Relaxed surfaces of La3SnO6 (R-3)

Miller indices refer to the conventional cell with roughly a = 10.3 Å, c = 11.5 Å. A slab's termination, or an adsorbate's site, needn't be the most stable one. Unless it was free, the lattice is the bulk crystal's, which may come from another functional.

A (11-20) slab (24 La, 48 O and 8 Sn atoms), relaxed in r2SCAN with the first 32 atoms held:
80
Lattice="11.4401 0 0 3.8134 11.8928 0 0 0 25.9395" pbc="T T F"
O 2.554 2.729 11.302
O 10.181 8.676 11.302
La 12.931 4.996 11.396
La 9.118 10.943 11.396
O 10.599 4.754 11.568
O 6.786 10.7 11.568
O 5.072 4.296 11.924
O 12.699 10.242 11.924
La 1.491 0.599 12.004
La 9.118 6.545 12.004
O 10.599 0.869 12.128
O 6.786 6.815 12.128
O 5.072 1.407 12.347
O 12.699 7.353 12.347
Sn 3.813 2.973 12.97
Sn 9.533 2.973 12.97
Sn 5.72 8.92 12.97
Sn 11.44 8.92 12.97
O 2.554 4.54 13.592
O 10.181 10.486 13.592
O 8.468 5.078 13.811
O 4.654 11.024 13.811
La 6.136 5.347 13.935
La 13.762 11.294 13.935
O 2.554 1.651 14.015
O 10.181 7.597 14.015
O 8.468 1.192 14.372
O 4.654 7.139 14.372
La 6.136 0.95 14.543
La 2.322 6.896 14.543
O 5.072 3.217 14.638
O 12.699 9.164 14.638
Sn 7.49 6.188 8.046
Sn 5.759 0.126 8.151
O 4.719 1.782 8.827
O 9.475 1.9 8.846
O 12.035 8.923 8.84
O 6.343 7.706 8.866
La 10.006 8.518 8.863
La 2.434 2.396 8.953
O 8.518 10.416 9.107
O 12.217 3.939 9.315
O 6.686 4.721 9.276
La 9.95 3.931 9.398
O 9.132 6.375 9.435
La 5.745 10.026 9.461
O 3.456 10.353 9.544
O 1.732 0.471 9.579
O 6.848 0.289 9.974
La 9.39 0.095 10.074
O 2.963 6.286 10.162
La 6.257 2.665 10.436
La 5.225 6.271 10.437
La 13.692 8.534 10.365
O 8.393 2.856 11.436
O 4.657 8.617 11.394
O 10.596 3.275 14.546
O 6.86 9.037 14.503
La 10.028 5.622 15.502
La 8.997 9.228 15.504
La 1.562 3.359 15.575
O 12.291 5.607 15.777
La 5.864 11.797 15.866
O 8.405 11.604 15.966
O 11.797 1.539 16.396
O 13.521 11.422 16.36
La 9.508 1.867 16.479
O 6.122 5.518 16.504
La 5.303 7.962 16.541
O 3.036 7.954 16.624
O 8.568 7.172 16.663
O 6.736 1.477 16.832
La 12.819 9.497 16.986
O 3.218 2.97 17.099
La 5.247 3.375 17.077
O 8.911 4.187 17.074
O 5.779 9.993 17.094
O 10.534 10.111 17.113
Sn 9.495 11.767 17.789
Sn 7.763 5.705 17.893

A (10-10) slab (24 La, 48 O and 8 Sn atoms), relaxed in r2SCAN with the first 32 atoms held:
80
Lattice="10.2995 0 0 0 11.4401 0 0 0 28.2334" pbc="T T F"
O 4.308 4.654 11.948
La 6.723 9.118 11.866
La 4.184 2.322 12.217
La 2.539 6.136 12.465
O 2.243 8.468 12.493
O 1.668 2.554 12.572
Sn 0 3.813 12.816
Sn 0 9.533 12.816
O 8.631 5.072 13.06
O 8.056 10.599 13.14
La 7.761 1.491 13.167
La 6.115 5.304 13.415
O 5.991 2.972 13.685
La 3.576 9.949 13.766
O 3.748 0.841 14.009
O 1.045 5.072 14.139
O 5.772 8.886 14.223
O 9.677 2.554 14.383
O 4.104 6.368 14.467
O 1.402 10.599 14.597
La 1.573 1.491 14.84
O 9.458 8.468 14.921
La 9.334 6.136 15.191
La 7.689 9.949 15.439
O 7.393 0.841 15.466
O 6.818 6.368 15.546
Sn 5.15 1.907 15.79
Sn 5.15 7.627 15.79
O 3.482 8.886 16.034
O 2.907 2.972 16.113
La 2.611 5.304 16.141
La 0.965 9.118 16.389
La 3.902 2.597 8.063
O 5.925 1.422 8.386
O 4.424 4.665 8.548
O 1.819 3.107 8.724
O 9.354 4.776 8.949
La 1.231 5.415 8.984
O 0.823 7.923 9.02
O 9.431 0.834 9.106
La 9.361 9.876 9.32
La 7.941 2.615 9.411
O 6.991 10.26 9.692
Sn 5.5 0.154 9.927
O 3.649 1.223 9.958
Sn 5.036 5.525 10.227
O 3.299 6.63 10.196
La 2.552 8.942 10.162
La 0.987 1.523 10.31
O 6.746 4.469 10.308
O 0.967 10.589 10.416
La 8.602 5.969 10.761
O 8.756 8.357 11.017
O 4.563 10.188 11.12
O 6.314 1.405 11.234
O 0.666 5.193 11.279
O 9.307 2.651 11.407
O 6.124 6.839 11.358
O 0.775 6.741 16.69
La 8.666 2.354 16.854
O 0.505 1.201 17.109
O 6.195 8.905 17.062
O 8.926 4.889 17.175
O 4.486 6.338 17.214
O 4.432 0.689 17.543
O 9.224 9.904 17.483
O 6.508 3.064 17.614
La 6.556 5.407 17.911
O 1.537 4.382 18.12
La 4.088 9.942 18.161
O 1.839 10.241 18.178
La 2.524 2.267 18.405
Sn 0.087 5.738 18.514
O 8.292 1.005 18.637
Sn 10.2 11.38 18.743
La 7.569 9.09 19.104
La 6.009 1.388 19.297
O 7.285 6.971 19.272
O 5.823 10.442 19.613
O 4.135 2.47 19.809

A (10-11) slab (24 La, 48 O and 8 Sn atoms), relaxed in r2SCAN with the first 26 atoms held:
80
Lattice="7.0641 0 0 0.8885 14.1002 0 0 0 29.7084" pbc="T T F"
O 4.011 4.48 12.539
O 4.456 11.53 12.539
La 6.319 4.608 13.042
La 6.763 11.658 13.042
O 6.186 0.025 13.347
O 6.63 7.075 13.347
O 3.391 1.864 14.105
O 3.835 8.914 14.105
La 1.105 1.122 14.361
La 1.549 8.172 14.361
O 0.741 3.457 14.454
O 1.185 10.507 14.454
Sn 3.088 4.235 14.854
Sn 3.532 11.285 14.854
La 4.627 0.297 15.348
O 5.435 5.012 15.254
La 5.071 7.348 15.348
O 5.879 12.062 15.254
O 2.785 6.605 15.603
O 3.229 13.655 15.603
O 6.609 1.394 16.362
O 7.054 8.444 16.362
La 6.921 3.862 16.667
La 7.365 10.912 16.667
O 2.164 3.989 17.169
O 2.608 11.04 17.169
Sn 4.238 10.894 8.057
O 6.424 4.655 8.207
La 5.611 6.64 8.301
O 6.291 11.128 8.506
O 3.557 6.26 8.645
O 4.113 12.896 8.575
La 6.349 13.468 8.716
O 6.966 0.933 9.405
O 7.379 7.968 9.398
La 0.364 3.347 9.609
La 0.872 10.099 9.769
O 3.288 10.521 9.927
O 2.553 3.467 10.21
La 2.967 5.774 10.703
O 4.637 0.067 10.795
O 5.094 7.184 10.845
O 0.877 12.524 10.889
La 3.423 12.848 10.88
O 0.49 5.454 11.11
Sn 6.646 0.521 11.402
Sn 7.065 7.447 11.363
O 6.161 2.514 11.65
O 6.635 9.574 11.672
La 3.663 2.273 11.763
O 1.993 7.951 11.846
La 4.176 9.186 11.797
O 1.575 0.705 11.946
O 4.157 0.714 17.763
La 2.443 6.334 17.911
O 4.626 7.568 17.862
La 2.957 13.247 17.946
O 7.049 5.946 18.037
O 7.523 13.006 18.058
Sn 6.149 0.898 18.306
Sn 6.619 8.072 18.346
O 6.13 10.065 18.599
La 3.197 2.672 18.828
O 5.743 2.996 18.819
O 1.094 1.352 18.913
O 1.526 8.336 18.864
La 3.653 9.745 19.006
O 4.067 12.053 19.498
O 3.331 4.998 19.782
La 5.748 5.42 19.939
La 6.256 12.172 20.099
O 5.829 0.487 20.304
O 6.305 7.551 20.31
La 0.27 2.052 20.993
O 2.507 2.623 21.134
O 3.063 9.26 21.063
O 0.328 4.391 21.203
La 1.009 8.88 21.407
O 7.26 10.865 21.502
Sn 2.382 4.625 21.651

A (0001) slab (60 La, 120 O and 20 Sn atoms), relaxed in r2SCAN with the first 78 atoms held:
200
Lattice="10.2995 0 0 0 17.8392 0 0 0 34.7068" pbc="T T F"
La 3.576 0.95 13.956
La 7.689 2.622 13.956
La 4.184 5.347 13.956
La 8.726 9.87 13.956
La 2.539 11.542 13.956
La 9.334 14.267 13.956
O 9.254 4.624 14.188
O 1.668 5.702 14.188
O 9.677 7.513 14.188
O 4.104 13.543 14.188
O 6.818 14.622 14.188
O 4.527 16.433 14.188
O 8.056 0.324 14.606
O 1.402 1.781 14.606
O 5.991 6.815 14.606
O 2.907 9.243 14.606
O 6.552 10.7 14.606
O 0.841 15.735 14.606
Sn 0 5.946 15.447
Sn 5.15 14.866 15.447
O 3.748 1.192 16.288
O 7.393 2.65 16.288
O 4.308 5.078 16.288
O 8.898 10.112 16.288
O 2.243 11.569 16.288
O 9.458 13.997 16.288
O 0.623 4.38 16.706
O 8.631 6.19 16.706
O 1.045 7.269 16.706
O 5.772 13.299 16.706
O 3.482 15.11 16.706
O 6.195 16.189 16.706
La 7.761 0.351 16.938
La 1.573 2.023 16.938
La 6.115 6.545 16.938
La 2.611 9.271 16.938
La 6.723 10.943 16.938
La 0.965 15.465 16.938
Sn 5.15 2.973 17.353
Sn 0 11.893 17.353
La 8.726 3.923 17.769
La 2.539 5.595 17.769
La 9.334 8.321 17.769
La 3.576 12.843 17.769
La 7.689 14.515 17.769
La 4.184 17.24 17.769
O 9.677 1.567 18.001
O 4.104 7.597 18.001
O 6.818 8.676 18.001
O 4.527 10.486 18.001
O 9.254 16.517 18.001
O 1.668 17.595 18.001
O 5.991 0.869 18.419
O 2.907 3.297 18.419
O 6.552 4.754 18.419
O 0.841 9.788 18.419
O 8.056 12.216 18.419
O 1.402 13.674 18.419
Sn 0 0 19.26
Sn 5.15 8.92 19.26
O 8.898 4.166 20.101
O 2.243 5.623 20.101
O 9.458 8.051 20.101
O 3.748 13.085 20.101
O 7.393 14.542 20.101
O 4.308 16.97 20.101
O 8.631 0.244 20.519
O 1.045 1.323 20.519
O 5.772 7.353 20.519
O 3.482 9.164 20.519
O 6.195 10.242 20.519
O 0.623 16.273 20.519
La 6.115 0.599 20.751
La 2.611 3.324 20.751
La 6.723 4.996 20.751
La 0.965 9.519 20.751
La 7.761 12.244 20.751
La 1.573 13.916 20.751
Sn 0.039 0.119 7.692
O 8.604 0.336 8.831
O 0.614 16.306 8.839
O 9.107 4.453 8.905
O 1.828 5.62 8.872
O 9.582 7.735 8.951
O 1.052 1.429 9.099
O 6.359 10.433 9.15
O 3.961 13.426 9.177
O 7.015 14.682 9.19
O 4.465 16.65 9.175
La 6.093 0.456 9.262
La 7.641 12.349 9.337
La 1.701 13.94 9.271
La 2.436 3.459 9.392
La 6.89 5.033 9.62
O 5.915 7.045 9.604
O 3.109 9.123 9.644
La 0.859 9.339 9.739
Sn 10.273 5.947 9.766
La 7.57 8.65 10.037
La 9.265 2.394 10.129
La 3.6 6.896 10.121
La 4.27 11.172 10.09
La 8.79 15.882 10.138
O 6.782 2.654 10.247
O 4.465 4.443 10.195
O 1.62 11.734 10.235
Sn 5.162 14.844 10.206
La 2.507 17.482 10.151
O 4.071 1.613 10.272
O 9.196 10.675 10.286
O 9.685 13.542 10.31
O 0.758 4.042 10.832
O 8.514 6.105 10.95
O 6.141 12.542 10.909
O 2.291 15.238 10.873
O 6.929 17.176 10.884
O 1.094 7.278 10.962
Sn 5.106 2.93 11.542
Sn 10.292 11.96 11.561
O 9.405 2.204 12.408
O 3.687 7.061 12.443
O 7.436 8.629 12.419
O 4.313 10.968 12.492
O 8.975 16.05 12.487
O 2.226 17.539 12.491
O 0.651 10.236 12.632
O 6.211 4.348 12.653
O 3.446 3.23 12.792
O 5.736 1.471 12.913
O 8.687 12.131 12.913
O 1.047 13.16 12.93
La 0.927 3.58 13.144
La 7.784 6.345 13.146
La 6.12 12.52 13.143
La 2.633 15.196 13.113
La 6.734 16.904 13.132
La 1.576 7.908 13.159
Sn 5.135 9.028 13.482
Sn 0.06 17.717 13.524
Sn 10.24 6.069 21.182
Sn 5.165 14.758 21.225
La 8.723 15.878 21.547
La 9.373 2.366 21.563
La 3.565 6.882 21.575
La 7.666 8.59 21.593
La 4.179 11.265 21.564
La 2.516 17.44 21.56
O 4.563 4.476 21.794
O 9.253 10.626 21.776
O 1.613 11.654 21.794
O 6.854 2.716 21.915
O 4.088 1.598 22.054
O 9.648 13.55 22.075
O 8.073 6.247 22.216
O 1.324 7.736 22.22
O 5.987 12.818 22.215
O 0.895 3.743 22.299
O 2.863 15.156 22.288
O 6.612 16.725 22.264
Sn 0.007 11.825 23.146
Sn 5.193 3.017 23.165
O 9.205 16.507 23.745
O 3.371 6.61 23.823
O 8.009 8.548 23.833
O 4.159 11.244 23.798
O 1.786 17.68 23.757
O 9.542 1.904 23.875
O 6.229 4.334 24.435
O 0.614 10.244 24.397
O 1.104 13.11 24.421
O 5.834 1.503 24.511
O 3.518 3.292 24.46
Sn 5.137 8.942 24.501
O 8.679 12.052 24.471
La 1.035 3.552 24.577
La 7.792 6.303 24.556
La 1.509 7.903 24.569
La 6.029 12.614 24.617
La 6.699 16.889 24.586
La 2.729 15.135 24.67
Sn 0.027 0 24.941
La 9.44 14.447 24.967
La 3.409 0.914 25.087
O 7.19 14.663 25.063
O 4.385 16.741 25.102
La 7.863 2.488 25.315
La 4.207 5.491 25.445
La 8.599 9.846 25.436
La 2.658 11.436 25.369
O 5.835 7.136 25.532
O 3.284 9.104 25.517
O 6.339 10.36 25.53
O 9.248 4.517 25.608
O 3.941 13.353 25.556
O 8.471 0.326 25.835
O 1.193 1.493 25.802
O 0.717 16.05 25.755
O 1.696 5.61 25.876
O 9.685 7.479 25.868
Sn 10.26 5.828 27.014
